Relaxed structures from a DFT study of the asymmetric 24.7° tilt grain boundary about [110], (-6 6 5)/(-7 7 1) in fcc Cu

They can include metastable forms and reference structures, such as a clean host or a free molecule. Learned potentials proposed many of the starting structures, and made any amorphous part.

A form of the boundary (Cu362), relaxed in r2SCAN:
362
Lattice="5.0567 0 -0.0006 0 25.0293 0.0206 2.5055 -4.4655 33.267" pbc="T T T"
Cu 1.265 10.337 0.236
Cu 3.793 10.337 0.236
Cu 2.529 8.155 0.429
Cu 5.057 8.155 0.429
Cu 1.264 5.971 0.596
Cu 3.792 5.971 0.596
Cu 2.528 3.773 0.745
Cu 5.057 3.773 0.745
Cu 1.263 1.563 0.899
Cu 3.791 1.563 0.899
Cu 2.527 24.373 1.064
Cu 5.056 24.373 1.064
Cu 1.262 22.166 1.244
Cu 3.79 22.166 1.245
Cu 2.526 19.975 1.417
Cu 5.054 19.975 1.417
Cu 1.261 17.795 1.588
Cu 3.789 17.795 1.588
Cu 2.525 15.601 1.759
Cu 5.054 15.601 1.759
Cu 1.261 13.407 1.973
Cu 3.789 13.407 1.973
Cu 2.526 11.235 2.235
Cu 5.055 11.235 2.235
Cu 1.263 9.06 2.448
Cu 3.791 9.06 2.448
Cu 2.526 6.883 2.624
Cu 5.055 6.883 2.624
Cu 1.262 4.684 2.743
Cu 3.791 4.684 2.743
Cu 2.526 2.468 2.873
Cu 5.054 2.468 2.873
Cu 1.261 0.247 3.021
Cu 3.79 0.247 3.021
Cu 2.525 23.075 3.219
Cu 5.054 23.075 3.219
Cu 1.261 20.887 3.424
Cu 3.789 20.887 3.424
Cu 2.525 18.724 3.615
Cu 5.053 18.724 3.615
Cu 1.26 16.533 3.752
Cu 3.789 16.533 3.752
Cu 2.523 14.312 3.928
Cu 5.051 14.312 3.928
Cu 1.26 12.137 4.229
Cu 3.788 12.137 4.229
Cu 2.524 9.949 4.465
Cu 5.052 9.949 4.465
Cu 1.259 7.789 4.671
Cu 3.788 7.789 4.671
Cu 2.524 5.572 4.762
Cu 5.052 5.572 4.762
Cu 1.259 3.377 4.853
Cu 3.788 3.377 4.853
Cu 2.522 1.132 4.974
Cu 5.051 1.132 4.974
Cu 1.258 23.978 5.184
Cu 3.787 23.978 5.184
Cu 2.522 21.786 5.407
Cu 5.05 21.786 5.407
Cu 1.257 19.629 5.672
Cu 3.785 19.629 5.672
Cu 2.521 17.487 5.773
Cu 5.049 17.487 5.773
Cu 1.255 15.238 5.856
Cu 3.783 15.238 5.856
Cu 2.52 13.109 6.198
Cu 5.048 13.109 6.198
Cu 1.256 10.852 6.438
Cu 3.784 10.852 6.438
Cu 1.258 6.452 6.757
Cu 3.786 6.452 6.757
Cu 2.519 8.644 6.784
Cu 5.048 8.644 6.784
Cu 1.256 2.04 6.886
Cu 3.785 2.04 6.886
Cu 2.522 4.188 6.922
Cu 5.05 4.188 6.922
Cu 2.521 -0.182 7.183
Cu 5.049 -0.182 7.183
Cu 1.256 22.707 7.354
Cu 3.784 22.707 7.354
Cu 2.515 16.135 7.737
Cu 5.043 16.135 7.737
Cu 2.518 20.503 7.684
Cu 5.046 20.503 7.684
Cu 1.252 18.321 8
Cu 3.78 18.321 8.005
Cu 2.516 11.937 8.314
Cu 5.044 11.937 8.314
Cu 1.25 14.074 8.299
Cu 3.778 14.074 8.299
Cu 2.525 5.752 8.74
Cu 5.053 5.752 8.741
Cu 1.248 9.729 8.731
Cu 3.776 9.729 8.731
Cu 2.521 1.567 8.867
Cu 5.049 1.567 8.867
Cu 1.26 3.689 9.287
Cu 3.789 3.689 9.287
Cu 1.257 -0.536 9.432
Cu 3.785 -0.536 9.432
Cu 2.523 22.345 9.422
Cu 5.051 22.346 9.422
Cu 1.251 16.374 9.743
Cu 3.779 16.373 9.744
Cu 2.508 7.832 9.812
Cu 5.036 7.832 9.813
Cu 1.254 20.094 9.877
Cu 3.782 20.095 9.878
Cu 2.509 11.067 10.481
Cu 5.038 11.066 10.481
Cu 2.513 14.359 10.547
Cu 5.042 14.358 10.547
Cu 1.254 1.746 10.865
Cu 3.783 1.746 10.864
Cu 1.254 5.708 10.877
Cu 3.783 5.707 10.877
Cu 2.516 18.127 10.929
Cu 5.044 18.127 10.929
Cu 1.246 9.181 11.437
Cu 3.774 9.181 11.437
Cu 2.515 21.483 11.585
Cu 5.043 21.483 11.585
Cu 2.517 -0.232 11.66
Cu 5.045 -0.233 11.659
Cu 2.517 3.669 11.844
Cu 5.046 3.669 11.845
Cu 1.247 12.667 11.852
Cu 3.775 12.667 11.852
Cu 1.249 16.122 12.119
Cu 3.778 16.122 12.12
Cu 2.515 7.237 12.396
Cu 5.043 7.237 12.396
Cu 1.25 19.583 12.518
Cu 3.778 19.583 12.518
Cu 2.511 10.771 12.94
Cu 5.039 10.771 12.941
Cu 1.252 23.101 12.927
Cu 3.78 23.1 12.926
Cu 1.25 1.662 13.189
Cu 3.779 1.663 13.189
Cu 2.512 14.286 13.242
Cu 5.041 14.286 13.242
Cu 1.251 5.266 13.384
Cu 3.779 5.266 13.384
Cu 2.514 17.716 13.58
Cu 5.042 17.716 13.58
Cu 1.249 8.822 13.918
Cu 3.777 8.822 13.918
Cu 2.514 21.207 14.028
Cu 5.043 21.207 14.028
Cu 2.516 -0.22 14.252
Cu 5.044 -0.22 14.252
Cu 1.248 12.405 14.378
Cu 3.777 12.405 14.378
Cu 2.515 3.377 14.484
Cu 5.043 3.377 14.484
Cu 1.249 15.875 14.715
Cu 3.777 15.875 14.715
Cu 2.515 6.873 14.902
Cu 5.043 6.873 14.902
Cu 1.25 19.315 15.071
Cu 3.778 19.315 15.071
Cu 2.514 10.458 15.403
Cu 5.042 10.458 15.403
Cu 1.251 22.914 15.403
Cu 3.779 22.914 15.403
Cu 1.251 1.487 15.662
Cu 3.779 1.487 15.662
Cu 2.514 14.016 15.829
Cu 5.042 14.016 15.829
Cu 1.251 4.978 15.958
Cu 3.78 4.978 15.958
Cu 2.513 17.461 16.191
Cu 5.042 17.461 16.191
Cu 1.252 8.497 16.395
Cu 3.78 8.497 16.395
Cu 2.515 20.993 16.508
Cu 5.044 20.993 16.508
Cu 2.515 -0.402 16.763
Cu 5.043 -0.402 16.763
Cu 3.778 12.094 16.876
Cu 6.307 12.094 16.876
Cu 2.517 3.13 17.08
Cu 5.045 3.13 17.08
Cu 3.779 15.613 17.313
Cu 6.307 15.613 17.313
Cu 2.516 6.575 17.442
Cu 5.044 6.575 17.442
Cu 3.779 19.104 17.609
Cu 6.307 19.104 17.608
Cu 3.779 -2.323 17.868
Cu 6.307 -2.323 17.868
Cu 2.516 10.134 17.868
Cu 5.044 10.134 17.868
Cu 3.78 1.276 18.2
Cu 6.309 1.276 18.2
Cu 2.515 13.718 18.369
Cu 5.044 13.718 18.369
Cu 3.781 4.716 18.556
Cu 6.309 4.716 18.556
Cu 2.515 17.215 18.787
Cu 5.043 17.215 18.787
Cu 3.782 8.186 18.893
Cu 6.31 8.186 18.893
Cu 2.514 20.812 19.019
Cu 5.043 20.812 19.019
Cu 2.516 -0.616 19.243
Cu 5.044 -0.616 19.242
Cu 3.781 11.769 19.353
Cu 6.309 11.769 19.353
Cu 2.516 2.875 19.691
Cu 5.044 2.875 19.691
Cu 3.779 15.325 19.887
Cu 6.308 15.325 19.887
Cu 2.518 6.305 20.029
Cu 5.046 6.305 20.029
Cu 3.779 18.929 20.082
Cu 6.308 18.929 20.082
Cu 3.778 -2.509 20.345
Cu 6.307 -2.509 20.344
Cu 2.519 9.82 20.33
Cu 5.047 9.82 20.331
Cu 3.78 1.008 20.753
Cu 6.308 1.008 20.753
Cu 2.515 13.354 20.875
Cu 5.043 13.354 20.875
Cu 3.781 4.469 21.151
Cu 6.309 4.469 21.152
Cu 3.783 7.924 21.419
Cu 6.311 7.924 21.419
Cu 2.513 16.922 21.426
Cu 5.041 16.922 21.427
Cu 2.513 20.824 21.612
Cu 5.041 20.824 21.611
Cu 2.515 -0.892 21.686
Cu 5.044 -0.892 21.686
Cu 3.784 11.41 21.834
Cu 6.312 11.41 21.834
Cu 2.514 2.465 22.342
Cu 5.042 2.464 22.342
Cu 3.776 14.884 22.394
Cu 6.304 14.884 22.394
Cu 3.775 18.845 22.407
Cu 6.304 18.846 22.406
Cu 2.517 6.233 22.724
Cu 5.045 6.232 22.724
Cu 2.521 9.525 22.79
Cu 5.049 9.525 22.79
Cu 3.776 0.496 23.393
Cu 6.304 0.497 23.394
Cu 3.779 4.218 23.527
Cu 6.307 4.218 23.528
Cu 2.522 12.759 23.458
Cu 5.051 12.759 23.459
Cu 2.507 -1.755 23.849
Cu 5.036 -1.754 23.849
Cu 3.773 21.127 23.839
Cu 6.301 21.127 23.839
Cu 3.769 16.902 23.984
Cu 6.298 16.902 23.984
Cu 2.509 19.024 24.404
Cu 5.038 19.024 24.404
Cu 3.782 10.862 24.54
Cu 6.31 10.862 24.54
Cu 2.505 14.839 24.53
Cu 5.033 14.84 24.53
Cu 3.78 6.518 24.972
Cu 6.308 6.517 24.972
Cu 2.514 8.654 24.957
Cu 5.043 8.654 24.957
Cu 3.778 2.27 25.266
Cu 6.307 2.27 25.271
Cu 2.515 4.456 25.534
Cu 5.043 4.456 25.534
Cu 2.512 0.088 25.587
Cu 5.041 0.088 25.587
Cu 3.774 -2.116 25.917
Cu 6.302 -2.116 25.917
Cu 2.509 20.773 26.088
Cu 5.038 20.773 26.088
Cu 2.508 16.403 26.349
Cu 5.037 16.403 26.349
Cu 3.774 18.551 26.385
Cu 6.302 18.551 26.385
Cu 2.51 11.947 26.487
Cu 5.039 11.947 26.487
Cu 3.772 14.139 26.514
Cu 6.301 14.139 26.514
Cu 3.774 9.739 26.833
Cu 6.303 9.739 26.833
Cu 2.51 7.482 27.073
Cu 5.038 7.482 27.073
Cu 3.775 5.354 27.415
Cu 6.303 5.353 27.415
Cu 2.509 3.104 27.498
Cu 5.037 3.104 27.498
Cu 3.773 0.962 27.599
Cu 6.301 0.962 27.599
Cu 2.508 -1.195 27.864
Cu 5.037 -1.195 27.864
Cu 3.772 -3.387 28.087
Cu 6.3 -3.387 28.087
Cu 2.508 19.459 28.297
Cu 5.036 19.459 28.297
Cu 3.771 17.214 28.418
Cu 6.299 17.214 28.418
Cu 2.506 15.019 28.509
Cu 5.035 15.019 28.509
Cu 3.771 12.802 28.6
Cu 6.299 12.802 28.6
Cu 2.506 10.642 28.806
Cu 5.034 10.642 28.806
Cu 3.77 8.454 29.042
Cu 6.299 8.454 29.042
Cu 2.507 6.279 29.343
Cu 5.035 6.279 29.343
Cu 3.769 4.058 29.519
Cu 6.298 4.058 29.519
Cu 2.505 1.867 29.656
Cu 5.033 1.867 29.656
Cu 3.769 -0.296 29.847
Cu 6.297 -0.296 29.847
Cu 2.505 -2.484 30.052
Cu 5.033 -2.484 30.052
Cu 3.769 20.344 30.249
Cu 6.297 20.344 30.249
Cu 2.504 18.123 30.398
Cu 5.032 18.123 30.398
Cu 3.768 15.907 30.528
Cu 6.296 15.907 30.528
Cu 2.504 13.708 30.647
Cu 5.032 13.708 30.647
Cu 3.767 11.532 30.823
Cu 6.296 11.532 30.823
Cu 2.504 9.356 31.036
Cu 5.032 9.356 31.036
Cu 3.769 7.184 31.298
Cu 6.297 7.184 31.298
Cu 2.505 4.99 31.512
Cu 5.033 4.99 31.512
Cu 3.769 2.796 31.683
Cu 6.298 2.796 31.683
Cu 2.504 0.616 31.853
Cu 5.033 0.616 31.854
Cu 3.768 -1.575 32.026
Cu 6.296 -1.575 32.027
Cu 2.503 -3.782 32.207
Cu 5.031 -3.782 32.207
Cu 3.767 19.028 32.372
Cu 6.295 19.028 32.372
Cu 2.502 16.818 32.526
Cu 5.03 16.818 32.526
Cu 3.766 14.62 32.675
Cu 6.295 14.62 32.675
Cu 2.501 12.436 32.842
Cu 5.03 12.436 32.842
Cu 3.765 10.254 33.035
Cu 6.294 10.254 33.035
Cu 2.505 8.049 33.267
Cu 5.034 8.049 33.267
